Relaxed structures from a DFT study of HfI4 adsorbed on hydroxylated anatase TiO2(001), with 4.7 terminal OH per nm²

They can include metastable forms and reference structures, such as a clean host or a free molecule. Learned potentials proposed many of the starting structures, and made any amorphous part.

A slab (H12HfI4O78Ti36), relaxed in r2SCAN+rVV10 with the first 63 atoms held:
131
Lattice="11.3252 0 0 0 11.3252 0 0 0 33" pbc="T T F"
H 8.209 0.358 5
H 1.219 0.565 5.51
H 5.074 3.08 5.616
O 7.602 0.597 5.709
H 11.316 2.146 5.725
O 0.296 0.587 5.818
O 3.492 0.589 5.821
H 3.692 1.567 5.768
H 7.426 2.144 5.76
O 11.254 3.138 5.788
O 4.137 3.077 5.883
O 7.269 3.125 5.881
O 0.017 5.879 6.621
O 3.733 5.895 6.627
O 7.56 5.909 6.598
O 11.28 9.149 6.622
O 3.805 9.166 6.598
O 7.571 9.197 6.658
Ti 11.31 4.165 7.205
Ti 3.755 10.856 7.22
Ti 7.536 10.867 7.233
Ti 3.772 4.221 7.28
Ti 7.527 4.213 7.252
Ti 11.322 10.812 7.269
Ti -0.001 7.499 7.414
Ti 3.772 7.538 7.405
Ti 7.549 7.511 7.417
O 9.453 11.131 7.65
O 5.666 11.151 7.643
O 1.909 3.917 7.657
O 9.411 4.004 7.693
O 5.644 4.198 7.778
O 5.663 7.532 7.775
O 9.434 7.519 7.785
O 1.884 7.566 7.78
O 1.871 10.9 7.752
O 3.765 3.738 9.233
O 7.541 3.722 9.218
O 11.323 3.737 9.187
O 7.551 11.246 9.197
O 11.315 11.25 9.237
O 3.781 11.277 9.204
O 3.774 7.502 9.328
O 7.546 7.479 9.333
O 11.324 7.494 9.337
Ti 1.874 3.714 9.639
Ti 9.431 3.734 9.633
Ti 5.655 11.305 9.639
Ti 9.438 11.298 9.65
Ti 5.659 3.75 9.663
Ti 1.887 7.501 9.727
Ti 5.658 7.518 9.728
Ti 9.437 7.51 9.728
Ti 1.89 11.271 9.658
O 1.877 1.839 10.058
O 5.665 1.846 10.059
O 9.434 1.844 10.06
O 1.883 5.615 10.093
O 5.657 5.631 10.125
O 9.435 5.617 10.103
O 1.894 9.389 10.119
O 5.66 9.404 10.093
O 9.427 9.398 10.096
O 5.679 11.3 11.631
O 9.449 11.292 11.629
O 1.85 3.713 11.651
O 5.728 3.72 11.677
O 9.417 3.718 11.662
O 1.934 7.503 11.697
O 5.636 7.529 11.699
O 9.419 7.511 11.695
O 1.847 11.294 11.652
Ti 9.46 9.41 12.046
Ti 1.859 1.843 12.078
Ti 5.703 1.85 12.087
Ti 9.422 1.844 12.068
Ti 2.008 5.594 12.082
Ti 5.657 5.606 12.118
Ti 9.361 5.591 12.072
Ti 1.874 9.4 12.069
Ti 5.62 9.416 12.062
O 3.805 5.566 12.447
O 11.32 5.673 12.423
O 7.545 9.391 12.448
O 3.773 1.84 12.489
O 7.577 1.774 12.523
O 11.295 1.811 12.522
O 7.554 5.676 12.522
O 11.314 9.355 12.479
O 3.755 9.479 12.463
O 1.848 1.835 14.041
O 5.7 1.773 14.048
O 1.911 5.648 14.038
O 1.845 9.448 14.009
O 5.656 9.463 14.024
O 9.454 9.543 13.988
O 9.448 1.765 14.095
O 9.441 5.578 14.067
O 5.685 5.719 14.072
Ti 11.318 5.751 14.238
Ti 7.532 9.402 14.332
Ti 3.77 1.736 14.406
Ti 11.292 9.285 14.448
Ti 3.723 9.496 14.412
Ti 7.535 1.455 14.538
Ti 11.289 1.737 14.5
Ti 7.54 5.993 14.546
Ti 3.802 5.877 14.616
O 3.811 7.641 14.71
O 0.008 7.514 14.779
O 3.801 11.295 14.814
O 3.833 3.633 14.877
O 0.213 3.814 14.873
H 1.179 3.802 14.999
O 7.604 7.732 15.032
O 7.542 11.122 15.083
O 0.216 11.252 15.133
H 3.85 3.764 15.839
O 7.549 5.045 16.026
O 7.548 2.438 16.102
H 7.526 4.064 16.17
O 3.686 5.61 16.429
O 11.059 1.84 16.515
H 7.677 1.987 16.944
H 11.091 2.697 16.954
H 3.617 6.374 17.011
Hf 0.628 0.096 17.167
I 10.031 9.321 17.231
I 2.624 9.296 17.271
I 2.991 1.773 17.421
I 11.273 0.686 19.765

A slab (H12HfI4O78Ti36), relaxed in r2SCAN+rVV10 with the first 63 atoms held:
131
Lattice="11.3252 0 0 0 11.3252 0 0 0 33" pbc="T T F"
H 8.209 0.358 5
H 1.219 0.565 5.51
H 5.074 3.08 5.616
O 7.602 0.597 5.709
H 11.316 2.146 5.725
O 0.296 0.587 5.818
O 3.492 0.589 5.821
H 3.692 1.567 5.768
H 7.426 2.144 5.76
O 11.254 3.138 5.788
O 4.137 3.077 5.883
O 7.269 3.125 5.881
O 0.017 5.879 6.621
O 3.733 5.895 6.627
O 7.56 5.909 6.598
O 11.28 9.149 6.622
O 3.805 9.166 6.598
O 7.571 9.197 6.658
Ti 11.31 4.165 7.205
Ti 3.755 10.856 7.22
Ti 7.536 10.867 7.233
Ti 3.772 4.221 7.28
Ti 7.527 4.213 7.252
Ti 11.322 10.812 7.269
Ti -0.001 7.499 7.414
Ti 3.772 7.538 7.405
Ti 7.549 7.511 7.417
O 9.453 11.131 7.65
O 5.666 11.151 7.643
O 1.909 3.917 7.657
O 9.411 4.004 7.693
O 5.644 4.198 7.778
O 5.663 7.532 7.775
O 9.434 7.519 7.785
O 1.884 7.566 7.78
O 1.871 10.9 7.752
O 3.765 3.738 9.233
O 7.541 3.722 9.218
O 11.323 3.737 9.187
O 7.551 11.246 9.197
O 11.315 11.25 9.237
O 3.781 11.277 9.204
O 3.774 7.502 9.328
O 7.546 7.479 9.333
O 11.324 7.494 9.337
Ti 1.874 3.714 9.639
Ti 9.431 3.734 9.633
Ti 5.655 11.305 9.639
Ti 9.438 11.298 9.65
Ti 5.659 3.75 9.663
Ti 1.887 7.501 9.727
Ti 5.658 7.518 9.728
Ti 9.437 7.51 9.728
Ti 1.89 11.271 9.658
O 1.877 1.839 10.058
O 5.665 1.846 10.059
O 9.434 1.844 10.06
O 1.883 5.615 10.093
O 5.657 5.631 10.125
O 9.435 5.617 10.103
O 1.894 9.389 10.119
O 5.66 9.404 10.093
O 9.427 9.398 10.096
O 9.466 3.737 11.643
O 1.902 11.28 11.648
O 5.691 11.29 11.637
O 9.392 11.293 11.642
O 1.886 3.729 11.665
O 5.601 3.744 11.677
O 1.879 7.501 11.69
O 5.632 7.518 11.692
O 9.468 7.497 11.695
Ti 1.962 1.839 12.06
Ti 5.676 1.856 12.094
Ti 9.32 1.866 12.056
Ti 1.888 5.602 12.09
Ti 5.611 5.612 12.107
Ti 9.448 5.595 12.088
Ti 1.863 9.405 12.057
Ti 5.704 9.425 12.06
Ti 9.45 9.418 12.059
O 11.31 1.78 12.403
O 7.526 1.895 12.429
O 7.568 9.351 12.445
O 3.779 1.787 12.481
O 0.007 5.647 12.536
O 7.542 5.609 12.511
O 3.737 5.664 12.546
O 3.78 9.448 12.46
O 0.01 9.454 12.478
O 5.636 1.745 14.039
O 1.893 1.756 14.006
O 9.423 1.92 14.036
O 1.868 9.302 14.008
O 5.678 9.37 14.027
O 9.478 9.38 13.995
O 9.471 5.529 14.082
O 1.861 5.746 14.12
O 5.611 5.737 14.077
Ti 11.276 1.719 14.22
Ti 3.796 9.422 14.342
Ti 7.523 5.728 14.427
Ti 7.598 9.329 14.398
Ti 3.777 1.47 14.506
Ti 11.298 5.734 14.507
Ti 3.763 6.05 14.548
Ti 0.025 9.527 14.452
Ti 7.515 1.639 14.611
O 7.554 11.198 14.656
O 7.577 7.513 14.76
O 11.276 11.293 14.794
O 0.215 3.619 14.875
O 7.404 3.829 14.895
H 1.157 3.621 15.108
O 11.06 7.549 15.132
O 3.782 7.709 15.096
O 3.747 11.074 15.072
O 3.71 2.492 15.937
H 7.503 3.713 15.854
H 3.798 3.462 16.122
O 3.749 5.066 16.116
O 7.617 1.841 16.431
O 11.319 5.593 16.528
H 7.733 1.056 16.98
H 11.159 4.744 16.954
H 3.793 5.514 16.968
Hf 10.524 7.394 17.137
I 1.163 9.464 17.246
I 8.55 9.534 17.263
I 8.108 5.758 17.432
I 11.165 6.825 19.749

A slab (H12HfI4O78Ti36), relaxed in r2SCAN+rVV10 with the first 63 atoms held:
131
Lattice="11.3252 0 0 0 11.3252 0 0 0 33" pbc="T T F"
H 8.209 0.358 5
H 1.219 0.565 5.51
H 5.074 3.08 5.616
O 7.602 0.597 5.709
H 11.316 2.146 5.725
O 0.296 0.587 5.818
O 3.492 0.589 5.821
H 3.692 1.567 5.768
H 7.426 2.144 5.76
O 11.254 3.138 5.788
O 4.137 3.077 5.883
O 7.269 3.125 5.881
O 0.017 5.879 6.621
O 3.733 5.895 6.627
O 7.56 5.909 6.598
O 11.28 9.149 6.622
O 3.805 9.166 6.598
O 7.571 9.197 6.658
Ti 11.31 4.165 7.205
Ti 3.755 10.856 7.22
Ti 7.536 10.867 7.233
Ti 3.772 4.221 7.28
Ti 7.527 4.213 7.252
Ti 11.322 10.812 7.269
Ti -0.001 7.499 7.414
Ti 3.772 7.538 7.405
Ti 7.549 7.511 7.417
O 9.453 11.131 7.65
O 5.666 11.151 7.643
O 1.909 3.917 7.657
O 9.411 4.004 7.693
O 5.644 4.198 7.778
O 5.663 7.532 7.775
O 9.434 7.519 7.785
O 1.884 7.566 7.78
O 1.871 10.9 7.752
O 3.765 3.738 9.233
O 7.541 3.722 9.218
O 11.323 3.737 9.187
O 7.551 11.246 9.197
O 11.315 11.25 9.237
O 3.781 11.277 9.204
O 3.774 7.502 9.328
O 7.546 7.479 9.333
O 11.324 7.494 9.337
Ti 1.874 3.714 9.639
Ti 9.431 3.734 9.633
Ti 5.655 11.305 9.639
Ti 9.438 11.298 9.65
Ti 5.659 3.75 9.663
Ti 1.887 7.501 9.727
Ti 5.658 7.518 9.728
Ti 9.437 7.51 9.728
Ti 1.89 11.271 9.658
O 1.877 1.839 10.058
O 5.665 1.846 10.059
O 9.434 1.844 10.06
O 1.883 5.615 10.093
O 5.657 5.631 10.125
O 9.435 5.617 10.103
O 1.894 9.389 10.119
O 5.66 9.404 10.093
O 9.427 9.398 10.096
O 5.649 11.291 11.628
O 9.436 11.289 11.641
O 1.864 3.717 11.656
O 5.68 3.721 11.673
O 9.422 3.724 11.665
O 1.905 7.506 11.688
O 5.637 7.516 11.706
O 9.431 7.515 11.692
O 1.893 11.284 11.654
Ti 5.696 1.85 12.062
Ti 1.849 1.857 12.063
Ti 9.431 1.863 12.077
Ti 1.855 5.605 12.092
Ti 5.68 5.598 12.109
Ti 9.428 5.6 12.112
Ti 1.922 9.407 12.069
Ti 5.626 9.414 12.057
Ti 9.434 9.411 12.063
O 3.769 1.797 12.459
O 7.548 1.799 12.495
O 11.319 1.805 12.498
O 3.774 5.554 12.509
O 7.539 5.627 12.539
O 11.313 5.608 12.508
O 0.013 9.374 12.472
O 3.773 9.382 12.537
O 7.533 9.386 12.464
O 5.644 1.762 14.037
O 1.88 5.865 14.006
O 1.915 9.492 14.02
O 5.635 9.534 13.995
O 9.432 9.471 14.007
O 1.9 1.804 14.055
O 9.43 1.835 14.051
O 5.642 5.677 14.095
O 9.442 5.795 14.053
Ti 3.77 1.502 14.366
Ti 3.776 5.894 14.433
Ti 0.021 9.428 14.378
Ti 7.528 9.428 14.373
Ti 7.568 1.51 14.512
Ti 11.293 1.517 14.505
Ti 7.559 6.021 14.543
Ti 11.317 6.053 14.509
Ti 3.782 9.333 14.537
O 3.791 7.603 14.97
O 7.538 7.753 15.042
O 7.592 11.177 15.037
O 11.286 11.182 15.023
O 11.295 7.765 15.074
O 3.753 11.223 15.192
O 3.463 4.667 15.818
O 0.139 5.045 15.945
O 7.5 2.495 16.048
O 11.309 2.502 16.045
O 7.592 5.063 16.002
O 3.838 2.176 16.148
H 0.015 4.06 16.074
H 7.58 4.075 16.136
H 2.552 4.759 16.149
H 3.783 3.178 16.268
H 7.143 2.135 16.884
H 0.343 2.151 16.886
I 5.57 9.469 17.244
Hf 3.774 0.427 17.292
I 1.916 9.54 17.34
I 1.84 1.711 18.85
I 5.741 1.541 18.92

A slab (H12HfI4O78Ti36), relaxed in r2SCAN+rVV10 with the first 63 atoms held:
131
Lattice="11.3252 0 0 0 11.3252 0 0 0 33" pbc="T T F"
H 8.209 0.358 5
H 1.219 0.565 5.51
H 5.074 3.08 5.616
O 7.602 0.597 5.709
H 11.316 2.146 5.725
O 0.296 0.587 5.818
O 3.492 0.589 5.821
H 3.692 1.567 5.768
H 7.426 2.144 5.76
O 11.254 3.138 5.788
O 4.137 3.077 5.883
O 7.269 3.125 5.881
O 0.017 5.879 6.621
O 3.733 5.895 6.627
O 7.56 5.909 6.598
O 11.28 9.149 6.622
O 3.805 9.166 6.598
O 7.571 9.197 6.658
Ti 11.31 4.165 7.205
Ti 3.755 10.856 7.22
Ti 7.536 10.867 7.233
Ti 3.772 4.221 7.28
Ti 7.527 4.213 7.252
Ti 11.322 10.812 7.269
Ti -0.001 7.499 7.414
Ti 3.772 7.538 7.405
Ti 7.549 7.511 7.417
O 9.453 11.131 7.65
O 5.666 11.151 7.643
O 1.909 3.917 7.657
O 9.411 4.004 7.693
O 5.644 4.198 7.778
O 5.663 7.532 7.775
O 9.434 7.519 7.785
O 1.884 7.566 7.78
O 1.871 10.9 7.752
O 3.765 3.738 9.233
O 7.541 3.722 9.218
O 11.323 3.737 9.187
O 7.551 11.246 9.197
O 11.315 11.25 9.237
O 3.781 11.277 9.204
O 3.774 7.502 9.328
O 7.546 7.479 9.333
O 11.324 7.494 9.337
Ti 1.874 3.714 9.639
Ti 9.431 3.734 9.633
Ti 5.655 11.305 9.639
Ti 9.438 11.298 9.65
Ti 5.659 3.75 9.663
Ti 1.887 7.501 9.727
Ti 5.658 7.518 9.728
Ti 9.437 7.51 9.728
Ti 1.89 11.271 9.658
O 1.877 1.839 10.058
O 5.665 1.846 10.059
O 9.434 1.844 10.06
O 1.883 5.615 10.093
O 5.657 5.631 10.125
O 9.435 5.617 10.103
O 1.894 9.389 10.119
O 5.66 9.404 10.093
O 9.427 9.398 10.096
O 1.887 3.724 11.646
O 5.649 11.287 11.635
O 9.412 11.29 11.637
O 5.66 3.732 11.677
O 9.422 3.729 11.667
O 1.864 7.499 11.698
O 5.649 7.519 11.697
O 9.463 7.506 11.69
O 1.897 11.291 11.657
Ti 1.958 1.852 12.043
Ti 9.344 1.858 12.048
Ti 5.65 1.854 12.067
Ti 1.901 5.601 12.098
Ti 5.66 5.61 12.117
Ti 9.437 5.611 12.11
Ti 1.827 9.404 12.076
Ti 5.652 9.415 12.07
Ti 9.474 9.412 12.063
O 11.316 1.799 12.405
O 3.779 1.814 12.484
O 7.524 1.784 12.454
O 0.01 5.615 12.537
O 3.765 5.629 12.528
O 7.56 5.63 12.544
O 3.75 9.413 12.474
O 7.553 9.377 12.469
O 11.314 9.449 12.521
O 5.672 1.787 14.027
O 9.381 1.828 14.023
O 1.889 1.911 14.033
O 1.846 9.375 14.01
O 5.65 9.39 14.014
O 9.454 9.366 13.995
O 1.88 5.694 14.091
O 5.651 5.735 14.07
O 9.473 5.769 14.088
Ti 0.019 1.762 14.228
Ti 7.565 9.348 14.376
Ti 3.739 9.422 14.373
Ti 3.794 1.53 14.517
Ti 7.525 1.455 14.487
Ti 0.026 5.8 14.515
Ti 3.797 6.012 14.535
Ti 7.545 5.974 14.533
Ti 11.308 9.564 14.571
O 11.315 0.03 14.794
O 11.11 3.642 14.851
O 3.771 7.686 15.045
O 3.796 11.141 14.994
O 7.483 11.116 14.987
H 10.174 3.679 15.101
O 7.503 7.684 15.083
O 0.021 7.585 15.215
O 7.589 4.925 15.934
O 3.825 2.466 16.002
O 7.544 2.373 16.098
H 3.822 3.456 16.142
H 7.523 3.948 16.116
O 3.777 5.033 16.077
O 0.157 5.543 16.465
H 7.125 1.984 16.874
H 0.269 4.701 16.916
H 3.461 5.438 16.913
I 9.544 9.656 17.128
I 1.83 9.723 17.184
Hf 0.105 7.416 17.32
I 2.227 6.379 18.881
I 9.556 6.413 19.064

A slab (H12O78Ti36), relaxed in r2SCAN+rVV10 with the first 63 atoms held:
126
Lattice="11.3252 0 0 0 11.3252 0 0 0 29" pbc="T T F"
H 8.209 0.358 5
H 1.219 0.565 5.51
H 5.074 3.08 5.616
O 7.602 0.597 5.709
H 11.316 2.146 5.725
O 0.296 0.587 5.818
O 3.492 0.589 5.821
H 3.692 1.567 5.768
H 7.426 2.144 5.76
O 11.254 3.138 5.788
O 4.137 3.077 5.883
O 7.269 3.125 5.881
O 0.017 5.879 6.621
O 3.733 5.895 6.627
O 7.56 5.909 6.598
O 11.28 9.149 6.622
O 3.805 9.166 6.598
O 7.571 9.197 6.658
Ti 11.31 4.165 7.205
Ti 3.755 10.856 7.22
Ti 7.536 10.867 7.233
Ti 3.772 4.221 7.28
Ti 7.527 4.213 7.252
Ti 11.322 10.812 7.269
Ti -0.001 7.499 7.414
Ti 3.772 7.538 7.405
Ti 7.549 7.511 7.417
O 9.453 11.131 7.65
O 5.666 11.151 7.643
O 1.909 3.917 7.657
O 9.411 4.004 7.693
O 5.644 4.198 7.778
O 5.663 7.532 7.775
O 9.434 7.519 7.785
O 1.884 7.566 7.78
O 1.871 10.9 7.752
O 3.765 3.738 9.233
O 7.541 3.722 9.218
O 11.323 3.737 9.187
O 7.551 11.246 9.197
O 11.315 11.25 9.237
O 3.781 11.277 9.204
O 3.774 7.502 9.328
O 7.546 7.479 9.333
O 11.324 7.494 9.337
Ti 1.874 3.714 9.639
Ti 9.431 3.734 9.633
Ti 5.655 11.305 9.639
Ti 9.438 11.298 9.65
Ti 5.659 3.75 9.663
Ti 1.887 7.501 9.727
Ti 5.658 7.518 9.728
Ti 9.437 7.51 9.728
Ti 1.89 11.271 9.658
O 1.877 1.839 10.058
O 5.665 1.846 10.059
O 9.434 1.844 10.06
O 1.883 5.615 10.093
O 5.657 5.631 10.125
O 9.435 5.617 10.103
O 1.894 9.389 10.119
O 5.66 9.404 10.093
O 9.427 9.398 10.096
O 1.889 11.291 11.647
O 5.655 11.303 11.636
O 9.432 11.281 11.606
O 1.88 3.724 11.671
O 5.654 3.737 11.693
O 9.437 3.725 11.682
O 1.881 7.501 11.695
O 5.669 7.529 11.676
O 9.435 7.505 11.695
Ti 1.887 9.407 12.039
Ti 5.662 9.428 12.029
Ti 9.432 9.403 12.03
Ti 1.88 1.842 12.111
Ti 9.434 1.83 12.077
Ti 5.65 1.865 12.106
Ti 1.888 5.586 12.107
Ti 5.666 5.622 12.111
Ti 9.43 5.578 12.12
O 3.774 9.43 12.426
O 7.549 9.427 12.429
O 11.321 9.439 12.427
O 7.54 1.836 12.508
O 11.316 1.851 12.522
O 3.765 5.639 12.527
O 3.773 1.841 12.555
O 0 5.641 12.559
O 7.556 5.619 12.564
O 9.42 1.388 13.96
O 1.859 1.598 14.05
O 5.644 5.98 14.027
O 1.885 9.404 13.984
O 5.66 9.375 13.978
O 9.437 9.401 13.983
O 5.685 1.674 14.082
O 9.444 5.746 14.12
O 1.901 5.772 14.105
Ti 3.776 9.426 14.345
Ti 11.323 9.408 14.343
Ti 7.547 9.386 14.352
Ti 3.76 1.432 14.538
Ti 7.549 1.372 14.466
Ti 11.3 1.379 14.493
Ti 11.31 6.042 14.52
Ti 3.768 6.101 14.491
Ti 7.533 6.055 14.546
O 0.016 7.717 15.088
O 3.738 7.768 15.123
O 7.579 7.753 15.148
O 3.789 11.049 15.137
O 7.51 11.03 15.134
O 0.012 11.014 15.158
O 3.707 2.469 15.948
O 7.924 2.526 15.851
O 11.029 2.474 15.857
H 3.753 3.461 16.023
H 11.194 3.454 15.984
H 7.481 4.04 16.005
O 0.07 4.993 16.049
O 4.018 5.024 15.973
O 7.3 5.021 15.967
H 8.864 2.524 16.109
H 4.922 5.068 16.328
H 0.739 5.197 16.712
